Relaxed structures: YNb2Pd9

In YNb2Pd9, one Pd atom in 18 (site 1 of 4) was replaced by Co or Zn. All runs used one cell of 24 atoms, in which the atoms and the lattice relaxed.

YNb2Pd9 (I4/mmm), relaxed in r2SCAN:
{"group": "I4/mmm", "cell": {"a": 3.967, "c": 24.369}, "sites": [["Nb", "4e", 0, 0, 0.3322], ["Pd", "2b", 0, 0, 0.5], ["Pd", "4d", 0, 0.5, 0.25], ["Pd", "4e", 0, 0, 0.1701], ["Pd", "8g", 0, 0.5, 0.0912], ["Y", "2a", 0, 0, 0]]}

YNb2Pd9 (I4/mmm), relaxed in PBEsol:
{"group": "I4/mmm", "cell": {"a": 3.938, "c": 24.178}, "sites": [["Nb", "4e", 0, 0, 0.3323], ["Pd", "2b", 0, 0, 0.5], ["Pd", "4d", 0, 0.5, 0.25], ["Pd", "4e", 0, 0, 0.1698], ["Pd", "8g", 0, 0.5, 0.0908], ["Y", "2a", 0, 0, 0]]}

Co substituting for Pd (site 1 of 4) in YNb2Pd9 (I4/mmm), 1 in 18, spin-polarized, relaxed in r2SCAN:
{"group": "Cmmm", "cell": {"a": 5.603, "b": 24.272, "c": 5.603}, "sites": [["Co", "2b", 0, 0.5, 0], ["Nb", "4i", 0, 0.3321, 0], ["Nb", "4j", 0, 0.1676, 0.5], ["Pd", "2d", 0, 0, 0.5], ["Pd", "4i", 0, 0.1696, 0], ["Pd", "4j", 0, 0.3307, 0.5], ["Pd", "8m", 0.25, 0.25, 0.2505], ["Pd", "16r", 0.2475, 0.4103, 0.2474], ["Y", "2a", 0, 0, 0], ["Y", "2c", 0, 0.5, 0.5]]}

Co substituting for Pd (site 1 of 4) in YNb2Pd9 (I4/mmm), 1 in 18, spin-polarized, relaxed in PBEsol:
{"group": "Cmmm", "cell": {"a": 5.554, "b": 24.11, "c": 5.554}, "sites": [["Co", "2b", 0, 0.5, 0], ["Nb", "4i", 0, 0.3323, 0], ["Nb", "4j", 0, 0.1674, 0.5], ["Pd", "2d", 0, 0, 0.5], ["Pd", "4i", 0, 0.1693, 0], ["Pd", "4j", 0, 0.3309, 0.5], ["Pd", "8m", 0.25, 0.25, 0.2504], ["Pd", "16r", 0.2478, 0.4104, 0.2477], ["Y", "2a", 0, 0, 0], ["Y", "2c", 0, 0.5, 0.5]]}

Zn substituting for Pd (site 1 of 4) in YNb2Pd9 (I4/mmm), 1 in 18, relaxed in r2SCAN:
{"group": "Cmmm", "cell": {"a": 5.629, "b": 24.138, "c": 5.629}, "sites": [["Nb", "4i", 0, 0.3316, 0], ["Nb", "4j", 0, 0.1678, 0.5], ["Pd", "2d", 0, 0, 0.5], ["Pd", "4i", 0, 0.1693, 0], ["Pd", "4j", 0, 0.3308, 0.5], ["Pd", "8m", 0.25, 0.25, 0.2504], ["Pd", "16r", 0.2481, 0.4109, 0.2481], ["Y", "2a", 0, 0, 0], ["Y", "2c", 0, 0.5, 0.5], ["Zn", "2b", 0, 0.5, 0]]}

Zn substituting for Pd (site 1 of 4) in YNb2Pd9 (I4/mmm), 1 in 18, relaxed in PBEsol:
{"group": "Cmmm", "cell": {"a": 5.586, "b": 23.974, "c": 5.586}, "sites": [["Nb", "4i", 0, 0.3317, 0], ["Nb", "4j", 0, 0.1678, 0.5], ["Pd", "2d", 0, 0, 0.5], ["Pd", "4i", 0, 0.1691, 0], ["Pd", "4j", 0, 0.331, 0.5], ["Pd", "8m", 0.25, 0.25, 0.2503], ["Pd", "16r", 0.2484, 0.4112, 0.2484], ["Y", "2a", 0, 0, 0], ["Y", "2c", 0, 0.5, 0.5], ["Zn", "2b", 0, 0.5, 0]]}
